Relaxed structures from a DFT study of the coincidence interface of Ru(0001) with N-terminated WC-type TaN(0001)

They can include metastable forms and reference structures, such as a clean host or a free molecule. Learned potentials proposed many of the starting structures, and made any amorphous part.

A slab (N52Ru62Ta39), relaxed in r2SCAN with the first 26 atoms held:
153
Lattice="10.8172 0 0 -5.4086 9.368 0 0 0 29.4992" pbc="T T F"
Ta 4.57 0.234 22.057
Ta 7.482 0.955 22.057
Ta -0.422 1.675 22.057
Ta 2.49 2.396 22.057
Ta 5.402 3.117 22.057
Ta 8.315 3.837 22.057
Ta 0.41 4.558 22.057
Ta 3.322 5.278 22.057
Ta 6.234 5.999 22.057
Ta -1.671 6.72 22.057
Ta 1.242 7.44 22.057
Ta 4.154 8.161 22.057
Ta -3.751 8.882 22.057
N 9.147 0.474 23.499
N 1.242 1.195 23.499
N 4.154 1.916 23.499
N 7.066 2.636 23.499
N -0.838 3.357 23.499
N 2.074 4.077 23.499
N 4.986 4.798 23.499
N -2.919 5.519 23.499
N -0.006 6.239 23.499
N 2.906 6.96 23.499
N 5.818 7.68 23.499
N -2.087 8.401 23.499
N 0.826 9.122 23.499
Ru 4.638 1.498 7.048
Ru 3.282 3.843 7.039
Ru 1.927 6.18 7.034
Ru 4.633 6.185 7.025
Ru -4.832 8.525 7.048
Ru -2.132 8.529 7.037
Ru 0.569 8.534 7.044
Ru -0.779 1.505 7.069
Ru 1.928 1.492 7.06
Ru 7.334 1.501 7.071
Ru -2.128 3.841 7.072
Ru 0.563 3.839 7.071
Ru 5.99 3.844 7.062
Ru -3.473 6.188 7.051
Ru -0.783 6.184 7.057
Ru 3.283 8.537 7.053
Ru 0.577 2.28 9.132
Ru 3.288 2.273 9.106
Ru 5.996 2.268 9.12
Ru -0.793 4.618 9.137
Ru 1.925 4.616 9.093
Ru 4.637 4.626 9.085
Ru 7.338 4.622 9.12
Ru -2.139 6.981 9.104
Ru 0.563 6.961 9.089
Ru 3.273 6.963 9.081
Ru 5.979 6.973 9.091
Ru -3.469 9.316 9.092
Ru -0.779 9.3 9.099
Ru 1.92 9.303 9.11
Ru 4.636 9.326 9.117
Ru 8.686 2.279 9.162
Ru 4.61 1.465 11.231
Ru 0.558 3.832 11.25
Ru 3.286 3.849 11.189
Ru 5.993 3.84 11.227
Ru -3.482 6.193 11.239
Ru -0.792 6.212 11.238
Ru 1.92 6.18 11.184
Ru 4.623 6.193 11.175
Ru -4.815 8.534 11.225
Ru 0.548 8.542 11.229
Ru 3.282 8.534 11.207
Ru -0.811 1.509 11.283
Ru 1.943 1.481 11.271
Ru 7.336 1.512 11.288
Ru -2.121 3.813 11.287
Ru -2.092 8.539 11.261
Ru 1.979 4.557 13.248
Ru 4.668 4.685 13.241
Ru 3.216 6.947 13.234
Ru 3.334 2.298 13.312
Ru 7.361 4.71 13.334
Ru 0.579 6.865 13.307
Ru 5.908 7.033 13.272
Ru 1.804 9.287 13.339
Ru 4.488 9.302 13.321
Ru 0.563 2.233 13.371
Ru 6.063 2.412 13.377
Ru -0.719 4.553 13.378
Ru -2.127 6.968 13.371
Ru -3.5 9.307 13.412
N 1.265 1.178 15.046
N -0.783 3.365 15.029
N -2.146 8.392 14.968
N 9.147 0.456 15.083
N 4.176 1.901 15.062
N 7.038 2.657 15.08
N -2.931 5.535 15.092
N 0.016 6.242 15.116
N 0.827 9.137 15.065
N 2.068 4.116 15.179
N 4.958 4.786 15.194
N 2.946 6.958 15.19
N 5.806 7.629 15.161
Ta 4.56 0.212 16.223
Ta 7.49 0.96 16.242
Ta -0.419 1.682 16.234
Ta 8.325 3.832 16.228
Ta 2.495 2.39 16.268
Ta 5.397 3.089 16.287
Ta 0.388 4.565 16.293
Ta 3.315 5.28 16.3
Ta 6.24 5.979 16.298
Ta -1.678 6.736 16.269
Ta 1.237 7.466 16.267
Ta 4.172 8.18 16.298
Ta -3.748 8.879 16.276
N 9.155 0.486 17.747
N 1.247 1.204 17.735
N 4.155 1.904 17.741
N 7.074 2.63 17.739
N -0.844 3.357 17.734
N -2.919 5.517 17.747
N -2.091 8.4 17.725
N 0.824 9.118 17.736
N 2.069 4.081 17.772
N 4.984 4.79 17.782
N -0.02 6.248 17.754
N 2.908 6.966 17.778
N 5.825 7.685 17.77
Ta 4.57 0.233 19.142
Ta 7.483 0.956 19.147
Ta -0.422 1.678 19.146
Ta 8.315 3.836 19.145
Ta 2.49 2.395 19.157
Ta 5.404 3.112 19.161
Ta 0.406 4.559 19.162
Ta 3.321 5.279 19.173
Ta 6.236 5.997 19.168
Ta -1.672 6.72 19.156
Ta 1.24 7.444 19.159
Ta 4.156 8.166 19.167
Ta -3.75 8.884 19.159
N 9.146 0.48 20.542
N 1.24 1.197 20.541
N 4.154 1.91 20.542
N 7.071 2.635 20.541
N -0.841 3.355 20.539
N 2.071 4.074 20.549
N -2.915 5.515 20.543
N -0.008 6.241 20.546
N 5.821 7.682 20.55
N -2.085 8.403 20.54
N 0.824 9.125 20.539
N 4.988 4.795 20.551
N 2.904 6.964 20.551

A slab (N52Ru63Ta39), relaxed in r2SCAN with the first 26 atoms held:
154
Lattice="10.8172 0 0 -5.4086 9.368 0 0 0 29.4992" pbc="T T F"
Ta 9.15 0.48 22.057
Ta 1.245 1.201 22.057
Ta 4.157 1.922 22.057
Ta 7.07 2.642 22.057
Ta -0.835 3.363 22.057
Ta 2.077 4.084 22.057
Ta 4.989 4.804 22.057
Ta -2.916 5.525 22.057
Ta -0.003 6.245 22.057
Ta 2.909 6.966 22.057
Ta 5.821 7.687 22.057
Ta -2.083 8.407 22.057
Ta 0.829 9.128 22.057
N 4.573 0.24 23.499
N 7.486 0.961 23.499
N -0.419 1.682 23.499
N 2.493 2.402 23.499
N 5.405 3.123 23.499
N 8.318 3.843 23.499
N 0.413 4.564 23.499
N 3.325 5.285 23.499
N 6.237 6.005 23.499
N -1.667 6.726 23.499
N 1.245 7.446 23.499
N 4.157 8.167 23.499
N -3.748 8.888 23.499
Ru 0.515 1.022 7.029
Ru 8.626 1.02 7.029
Ru -0.835 3.363 7.005
Ru 1.872 3.36 7.029
Ru 7.28 3.364 7.029
Ru -2.187 5.708 7.029
Ru 0.517 5.702 7.029
Ru 3.222 5.699 7.034
Ru 5.93 5.709 7.034
Ru 4.567 8.049 7.034
Ru 3.226 1.021 7.055
Ru 5.923 1.016 7.055
Ru 4.574 3.363 7.053
Ru -3.54 8.047 7.053
Ru 1.869 8.046 7.053
Ru -0.838 8.051 7.055
Ru -0.836 1.804 9.061
Ru 1.869 1.793 9.093
Ru 4.565 1.806 9.127
Ru 7.27 1.806 9.093
Ru -2.185 4.143 9.061
Ru 0.515 4.142 9.061
Ru 3.218 4.15 9.098
Ru 5.914 4.154 9.087
Ru -3.544 6.48 9.098
Ru -0.828 6.49 9.093
Ru 1.884 6.49 9.087
Ru 4.573 6.486 9.091
Ru -4.895 8.813 9.087
Ru -2.188 8.818 9.127
Ru 0.525 8.832 9.127
Ru 3.228 8.827 9.098
Ru 0.507 1.003 11.191
Ru 8.621 1.029 11.202
Ru -0.835 3.363 11.165
Ru 1.866 3.351 11.202
Ru 7.266 3.38 11.191
Ru -2.176 5.709 11.202
Ru 0.537 5.706 11.191
Ru 3.254 5.71 11.24
Ru 5.905 5.731 11.24
Ru 4.561 8.016 11.24
Ru 3.224 1.009 11.252
Ru 5.914 1.025 11.252
Ru 4.567 3.385 11.259
Ru -3.555 8.03 11.259
Ru 1.891 8.042 11.259
Ru -0.826 8.055 11.252
Ru -0.777 1.809 13.229
Ru -2.21 4.089 13.229
Ru 0.481 4.19 13.229
Ru 1.882 1.84 13.291
Ru 7.304 1.771 13.291
Ru 5.905 4.076 13.342
Ru -0.875 6.478 13.291
Ru 1.821 6.537 13.342
Ru -4.823 8.844 13.342
Ru 4.566 1.817 13.371
Ru 3.152 4.152 13.358
Ru -3.513 6.422 13.358
Ru -2.197 8.813 13.371
Ru 0.534 8.826 13.371
Ru 3.263 8.883 13.358
N 4.573 0.24 15.001
N 3.264 5.283 15.023
N 6.27 5.954 15.023
N 4.186 8.221 15.023
N 7.488 0.968 15.12
N 2.486 2.401 15.12
N 5.408 3.093 15.068
N -1.662 6.72 15.12
N 1.218 7.459 15.068
N -3.724 8.905 15.068
N -0.449 1.7 15.181
N 8.348 3.86 15.181
N 0.412 4.529 15.181
Ta 4.981 4.812 16.221
Ta 2.92 6.969 16.221
Ta 5.819 7.676 16.221
Ta 9.131 0.455 16.284
Ta 1.245 1.188 16.275
Ta 4.164 1.914 16.287
Ta 7.058 2.649 16.275
Ta -0.835 3.363 16.285
Ta 2.109 4.08 16.284
Ta -2.928 5.554 16.284
Ta 0.008 6.252 16.275
Ta -2.08 8.417 16.287
Ta 0.819 9.126 16.287
N 4.573 0.24 17.741
N 5.411 3.124 17.74
N 3.336 5.288 17.726
N 6.229 6.013 17.726
N 1.243 7.441 17.74
N 4.155 8.156 17.726
N -3.751 8.892 17.74
N 7.474 0.95 17.756
N -0.422 1.676 17.769
N 2.508 2.397 17.756
N 8.314 3.849 17.769
N 0.419 4.564 17.769
N -1.671 6.741 17.756
Ta 4.989 4.806 19.141
Ta 2.911 6.965 19.141
Ta 5.82 7.685 19.141
Ta 9.148 0.476 19.16
Ta 1.244 1.199 19.161
Ta 4.159 1.923 19.162
Ta 7.068 2.644 19.161
Ta -0.835 3.363 19.167
Ta 2.082 4.084 19.16
Ta -2.918 5.528 19.16
Ta -0.001 6.246 19.161
Ta -2.085 8.408 19.162
Ta 0.829 9.126 19.162
N 4.573 0.24 20.547
N 7.485 0.96 20.546
N -0.42 1.679 20.547
N 2.494 2.402 20.546
N 5.405 3.127 20.541
N 8.315 3.845 20.547
N 0.416 4.565 20.547
N 3.329 5.288 20.537
N 6.233 6.007 20.537
N -1.668 6.726 20.546
N 1.249 7.445 20.541
N 4.158 8.162 20.537
N -3.751 8.885 20.541

A slab (N52Ru63Ta39), relaxed in r2SCAN with the first 26 atoms held:
154
Lattice="10.8172 0 0 -5.4086 9.368 0 0 0 29.4992" pbc="T T F"
Ta 4.57 0.234 22.057
Ta 7.482 0.955 22.057
Ta -0.423 1.676 22.057
Ta 2.49 2.396 22.057
Ta 5.402 3.117 22.057
Ta 8.314 3.837 22.057
Ta 0.409 4.558 22.057
Ta 3.322 5.279 22.057
Ta 6.234 5.999 22.057
Ta -1.671 6.72 22.057
Ta 1.242 7.441 22.057
Ta 4.154 8.161 22.057
Ta -3.751 8.882 22.057
N 9.146 0.475 23.499
N 1.242 1.195 23.499
N 4.154 1.916 23.499
N 7.066 2.636 23.499
N -0.839 3.357 23.499
N 2.074 4.078 23.499
N 4.986 4.798 23.499
N -2.919 5.519 23.499
N -0.007 6.24 23.499
N 2.906 6.96 23.499
N 5.818 7.681 23.499
N -2.087 8.401 23.499
N 0.825 9.122 23.499
Ru 2.291 0.107 7.048
Ru 7.68 0.11 7.048
Ru 10.397 0.113 7.018
Ru 0.929 2.459 7.018
Ru 3.645 2.453 7.03
Ru 6.332 2.456 7.03
Ru 9.04 2.455 7.018
Ru -0.421 4.81 7.048
Ru 2.284 4.803 7.03
Ru 4.986 4.798 7.019
Ru 7.688 4.809 7.03
Ru 3.626 7.133 7.03
Ru 6.341 7.135 7.03
Ru 4.986 0.113 7.052
Ru -1.774 7.141 7.052
Ru 0.928 7.141 7.052
Ru 0.933 0.897 9.072
Ru 3.633 0.894 9.106
Ru 6.322 0.894 9.107
Ru 9.043 0.891 9.072
Ru -0.426 3.239 9.072
Ru 2.28 3.242 9.075
Ru 4.974 3.243 9.072
Ru 7.687 3.233 9.075
Ru -1.774 5.578 9.106
Ru 0.937 5.594 9.107
Ru 3.645 5.587 9.072
Ru 6.339 5.565 9.072
Ru -3.118 7.908 9.107
Ru -0.423 7.921 9.142
Ru 2.282 7.922 9.106
Ru 4.991 7.919 9.075
Ru 2.291 0.104 11.22
Ru 7.676 0.111 11.22
Ru 10.402 0.113 11.172
Ru 0.927 2.464 11.172
Ru 3.639 2.46 11.233
Ru 6.322 2.48 11.212
Ru 9.037 2.45 11.172
Ru -0.418 4.812 11.22
Ru 2.31 4.8 11.212
Ru 4.986 4.798 11.243
Ru 7.684 4.801 11.233
Ru 3.634 7.134 11.233
Ru 6.326 7.115 11.212
Ru 4.994 0.086 11.272
Ru 0.901 7.147 11.272
Ru -1.755 7.161 11.272
Ru 9.087 0.84 13.233
Ru 0.955 0.961 13.233
Ru -0.492 3.226 13.233
Ru 6.402 0.837 13.344
Ru 3.651 0.93 13.342
Ru 7.677 3.157 13.282
Ru 2.219 3.289 13.282
Ru -1.814 5.577 13.342
Ru 0.847 5.552 13.344
Ru 2.303 7.888 13.342
Ru 5.062 7.949 13.282
Ru -3.109 8.006 13.344
Ru 4.967 3.203 13.37
Ru 3.613 5.612 13.37
Ru 6.377 5.58 13.37
N 4.986 4.798 14.944
N -0.026 6.195 15.039
N -2.116 8.44 15.039
N 0.874 9.127 15.039
N 4.164 1.936 15.057
N 7.096 2.644 15.126
N 2.065 4.049 15.126
N -2.942 5.518 15.057
N 2.918 6.941 15.057
N 5.797 7.703 15.126
N 9.134 0.508 15.184
N 1.219 1.168 15.184
N -0.804 3.351 15.184
Ta 4.579 0.228 16.222
Ta -1.67 6.731 16.222
Ta 1.232 7.436 16.222
Ta 7.455 0.963 16.292
Ta -0.423 1.676 16.285
Ta 2.506 2.386 16.275
Ta 5.401 3.126 16.275
Ta 8.315 3.856 16.275
Ta 0.43 4.578 16.292
Ta 3.33 5.275 16.275
Ta 6.227 5.994 16.275
Ta 4.137 8.153 16.275
Ta -3.744 8.855 16.292
N 4.152 1.916 17.737
N 4.986 4.798 17.726
N -2.918 5.517 17.737
N -0.004 6.25 17.731
N 2.906 6.962 17.737
N -2.079 8.394 17.731
N 0.815 9.119 17.731
N 9.14 0.477 17.772
N 1.243 1.188 17.772
N 7.054 2.644 17.755
N -0.834 3.362 17.772
N 2.086 4.085 17.755
N 5.818 7.666 17.755
Ta 4.571 0.232 19.141
Ta -1.669 6.722 19.141
Ta 1.239 7.441 19.141
Ta 7.477 0.955 19.162
Ta -0.423 1.676 19.169
Ta 2.492 2.395 19.161
Ta 5.401 3.116 19.157
Ta 8.314 3.84 19.161
Ta 0.412 4.562 19.162
Ta 3.322 5.28 19.157
Ta 6.235 5.999 19.157
Ta 4.152 8.16 19.161
Ta -3.748 8.878 19.162
N 9.144 0.473 20.548
N 1.244 1.194 20.548
N 4.155 1.912 20.54
N 7.065 2.638 20.546
N -0.839 3.36 20.548
N 2.076 4.078 20.546
N 4.986 4.798 20.543
N -2.916 5.522 20.54
N -0.007 6.245 20.537
N 2.902 6.961 20.54
N 5.818 7.679 20.546
N -2.082 8.399 20.537
N 0.821 9.119 20.537

A slab (N52Ru64Ta39), relaxed in r2SCAN with the first 26 atoms held:
155
Lattice="10.8172 0 0 -5.4086 9.368 0 0 0 29.4992" pbc="T T F"
Ta 9.144 0.486 22.057
Ta 1.239 1.206 22.057
Ta 4.152 1.927 22.057
Ta 7.064 2.648 22.057
Ta -0.841 3.368 22.057
Ta 2.071 4.089 22.057
Ta 4.984 4.809 22.057
Ta -2.921 5.53 22.057
Ta -0.009 6.251 22.057
Ta 2.903 6.971 22.057
Ta 5.816 7.692 22.057
Ta -2.089 8.412 22.057
Ta 0.823 9.133 22.057
N 4.568 0.246 23.499
N 7.48 0.966 23.499
N -0.425 1.687 23.499
N 2.487 2.407 23.499
N 5.4 3.128 23.499
N 8.312 3.849 23.499
N 0.407 4.569 23.499
N 3.319 5.29 23.499
N 6.232 6.01 23.499
N -1.673 6.731 23.499
N 1.239 7.452 23.499
N 4.152 8.172 23.499
N -3.753 8.893 23.499
Ru 2.072 0.969 7.007
Ru 4.775 0.967 7.006
Ru 7.48 0.966 7.001
Ru 10.188 0.97 7.007
Ru 0.721 3.309 7.025
Ru 3.422 3.31 7.025
Ru 6.123 3.309 7.007
Ru 8.833 3.308 7.006
Ru -0.63 5.648 7.007
Ru 2.071 5.648 7.025
Ru 4.772 5.649 7.007
Ru 7.477 5.644 6.993
Ru -1.978 7.993 6.993
Ru 0.721 7.987 7.007
Ru 3.423 7.992 7.006
Ru 6.124 7.998 6.993
Ru 7.481 4.088 9.047
Ru -1.986 6.428 9.042
Ru 6.126 6.434 9.042
Ru -3.334 8.773 9.042
Ru -0.633 8.774 9.047
Ru 4.775 8.773 9.047
Ru 0.726 1.739 9.081
Ru 8.832 1.735 9.055
Ru 3.435 1.754 9.076
Ru 6.139 1.752 9.055
Ru -0.633 4.075 9.076
Ru 2.071 4.089 9.094
Ru 4.779 4.099 9.081
Ru 0.709 6.429 9.081
Ru 3.411 6.437 9.076
Ru 2.061 8.779 9.055
Ru 2.092 0.969 11.189
Ru 4.803 0.981 11.194
Ru 7.48 0.966 11.232
Ru 10.188 0.963 11.211
Ru 0.733 3.298 11.234
Ru 3.426 3.326 11.234
Ru 6.129 3.313 11.211
Ru 8.832 3.277 11.194
Ru -0.641 5.631 11.189
Ru 2.055 5.643 11.234
Ru 4.763 5.667 11.189
Ru 7.473 5.651 11.158
Ru -1.983 7.985 11.158
Ru 0.715 7.991 11.211
Ru 3.397 8.008 11.194
Ru 6.132 7.998 11.158
Ru 7.586 4.111 13.243
Ru 6.156 6.398 13.225
Ru -1.971 6.472 13.225
Ru 4.742 8.67 13.243
Ru -3.38 8.765 13.225
Ru -0.705 8.854 13.243
Ru 0.716 1.705 13.331
Ru 3.415 1.782 13.3
Ru -0.598 4.079 13.3
Ru 4.813 4.107 13.331
Ru 3.397 6.406 13.3
Ru 0.685 6.455 13.331
Ru 8.904 1.683 13.351
Ru 6.146 1.841 13.351
Ru 2.071 4.089 13.352
Ru 1.98 8.742 13.351
N 7.48 0.966 14.95
N 2.467 2.407 15.037
N 0.417 4.588 15.037
N 3.331 5.272 15.037
N 4.551 0.189 15.126
N -0.425 1.713 15.06
N 5.377 3.115 15.06
N 8.271 3.891 15.126
N 1.262 7.439 15.06
N 4.209 8.186 15.126
N 6.222 6.04 15.175
N -1.694 6.708 15.175
N -3.723 8.887 15.175
Ta 9.137 0.509 16.261
Ta 1.228 1.227 16.275
Ta 4.144 1.91 16.261
Ta 7.047 2.63 16.261
Ta -0.852 3.383 16.261
Ta 2.071 4.089 16.268
Ta 4.972 4.789 16.275
Ta -2.94 5.516 16.285
Ta 0.014 6.25 16.275
Ta 2.922 6.973 16.261
Ta 5.813 7.715 16.285
Ta -2.068 8.403 16.285
Ta 0.847 9.128 16.261
N 7.48 0.966 17.724
N -0.433 1.701 17.738
N 2.481 2.408 17.735
N 5.391 3.114 17.738
N 0.411 4.575 17.735
N 3.322 5.284 17.735
N 1.255 7.451 17.738
N 4.575 0.238 17.752
N 8.302 3.846 17.752
N 6.223 6.003 17.771
N -1.662 6.727 17.771
N 4.155 8.182 17.752
N -3.755 8.905 17.771
Ta 9.143 0.489 19.15
Ta 1.237 1.21 19.158
Ta 4.151 1.924 19.154
Ta 7.062 2.645 19.15
Ta -0.843 3.37 19.154
Ta 2.071 4.089 19.155
Ta 4.982 4.806 19.158
Ta -2.923 5.528 19.165
Ta -0.005 6.251 19.158
Ta 2.906 6.972 19.154
Ta 5.815 7.694 19.165
Ta -2.087 8.412 19.165
Ta 0.826 9.133 19.15
N 4.571 0.246 20.542
N 7.48 0.966 20.538
N -0.427 1.689 20.541
N 2.488 2.408 20.542
N 5.399 3.125 20.541
N 8.311 3.845 20.542
N 0.408 4.568 20.542
N 3.318 5.29 20.542
N 6.23 6.009 20.547
N -1.671 6.73 20.547
N 1.242 7.452 20.541
N 4.149 8.175 20.542
N -3.753 8.896 20.547

A slab (N52Ru64Ta39), relaxed in r2SCAN with the first 26 atoms held:
155
Lattice="10.8172 0 0 -5.4086 9.368 0 0 0 29.4992" pbc="T T F"
Ta 9.15 0.481 22.057
Ta 1.245 1.202 22.057
Ta 4.157 1.923 22.057
Ta 7.07 2.643 22.057
Ta -0.835 3.364 22.057
Ta 2.077 4.084 22.057
Ta 4.99 4.805 22.057
Ta -2.915 5.526 22.057
Ta -0.003 6.246 22.057
Ta 2.909 6.967 22.057
Ta 5.822 7.687 22.057
Ta -2.083 8.408 22.057
Ta 0.829 9.129 22.057
N 4.574 0.241 23.499
N 7.486 0.962 23.499
N -0.419 1.682 23.499
N 2.493 2.403 23.499
N 5.406 3.124 23.499
N 8.318 3.844 23.499
N 0.413 4.565 23.499
N 3.325 5.285 23.499
N 6.238 6.006 23.499
N -1.667 6.727 23.499
N 1.245 7.447 23.499
N 4.157 8.168 23.499
N -3.747 8.888 23.499
Ru 2.179 0.579 7.004
Ru 4.88 0.58 6.995
Ru 7.594 0.585 6.994
Ru 10.296 0.581 7.004
Ru 0.83 2.921 7.027
Ru 3.533 2.921 7.006
Ru 6.235 2.919 6.998
Ru 8.943 2.924 7.003
Ru -0.522 5.261 7.003
Ru 2.184 5.261 7.005
Ru 4.881 5.262 6.989
Ru 7.594 5.258 6.988
Ru -1.87 7.605 6.997
Ru 0.833 7.599 6.995
Ru 3.533 7.61 6.997
Ru 6.24 7.611 6.988
Ru 6.243 1.359 9.041
Ru 7.593 3.697 9.046
Ru -1.88 6.038 9.046
Ru 3.528 6.045 9.049
Ru 6.238 6.044 9.032
Ru -3.223 8.39 9.047
Ru -0.523 8.39 9.04
Ru 2.178 8.384 9.039
Ru 4.894 8.383 9.047
Ru 8.946 1.346 9.066
Ru 0.836 1.357 9.081
Ru 3.544 1.37 9.07
Ru -0.527 3.697 9.08
Ru 2.182 3.707 9.082
Ru 4.885 3.71 9.051
Ru 0.817 6.045 9.068
Ru 2.201 0.594 11.202
Ru 4.896 0.588 11.198
Ru 7.593 0.569 11.201
Ru 10.301 0.575 11.208
Ru 0.832 2.92 11.228
Ru 3.535 2.929 11.212
Ru 6.235 2.913 11.174
Ru 8.947 2.896 11.198
Ru -0.529 5.258 11.205
Ru 2.16 5.269 11.205
Ru 4.88 5.274 11.164
Ru 7.584 5.255 11.16
Ru -1.865 7.605 11.166
Ru 0.818 7.605 11.197
Ru 3.526 7.612 11.168
Ru 6.249 7.605 11.161
Ru 7.666 3.725 13.249
Ru 6.241 6.04 13.209
Ru -1.9 6.119 13.244
Ru 4.833 8.319 13.247
Ru 0.798 1.356 13.307
Ru 6.335 1.388 13.28
Ru -0.507 3.727 13.302
Ru 2.196 3.673 13.31
Ru 4.964 3.687 13.258
Ru 3.515 5.975 13.264
Ru 2.148 8.289 13.266
Ru -3.281 8.429 13.254
Ru -0.592 8.458 13.268
Ru 8.984 1.304 13.38
Ru 3.562 1.411 13.383
Ru 0.765 6.039 13.385
N 4.508 0.25 15.026
N 7.522 1.019 15.019
N -0.433 1.692 15.028
N 2.493 2.392 15.024
N 0.425 4.58 15.023
N 1.271 7.395 15.024
N 5.368 3.166 15.144
N 8.292 3.855 15.136
N 3.339 5.299 15.129
N -1.684 6.676 15.15
N 4.216 8.185 15.146
N -3.74 8.869 15.138
N 6.239 6.013 15.194
Ta 0.83 9.131 16.223
Ta 9.138 0.501 16.274
Ta 1.235 1.211 16.266
Ta 4.148 1.907 16.276
Ta 7.045 2.632 16.267
Ta -0.827 3.372 16.264
Ta 2.077 4.076 16.267
Ta 4.971 4.812 16.287
Ta -2.912 5.509 16.287
Ta 0.019 6.25 16.276
Ta 2.913 6.995 16.262
Ta 5.834 7.704 16.29
Ta -2.06 8.396 16.264
N 4.578 0.233 17.729
N 7.475 0.964 17.728
N -0.424 1.693 17.733
N 2.487 2.397 17.733
N 0.422 4.566 17.732
N 1.253 7.457 17.728
N 5.392 3.114 17.76
N 8.32 3.843 17.755
N 3.322 5.285 17.754
N 6.237 6.007 17.78
N -1.651 6.723 17.761
N 4.155 8.185 17.76
N -3.747 8.895 17.756
Ta 0.829 9.13 19.139
Ta 9.147 0.485 19.155
Ta 1.244 1.204 19.156
Ta 4.156 1.92 19.156
Ta 7.066 2.642 19.155
Ta -0.835 3.366 19.155
Ta 2.077 4.085 19.155
Ta 4.987 4.805 19.165
Ta -2.913 5.525 19.166
Ta 0.001 6.249 19.155
Ta 2.909 6.972 19.154
Ta 5.822 7.692 19.166
Ta -2.08 8.408 19.155
N 4.576 0.24 20.538
N 7.483 0.961 20.538
N -0.419 1.685 20.542
N 2.492 2.404 20.542
N 5.404 3.122 20.544
N 8.319 3.842 20.544
N 0.414 4.566 20.542
N 3.322 5.288 20.544
N 6.237 6.007 20.549
N -1.664 6.729 20.544
N 1.245 7.452 20.538
N 4.155 8.172 20.544
N -3.745 8.892 20.544
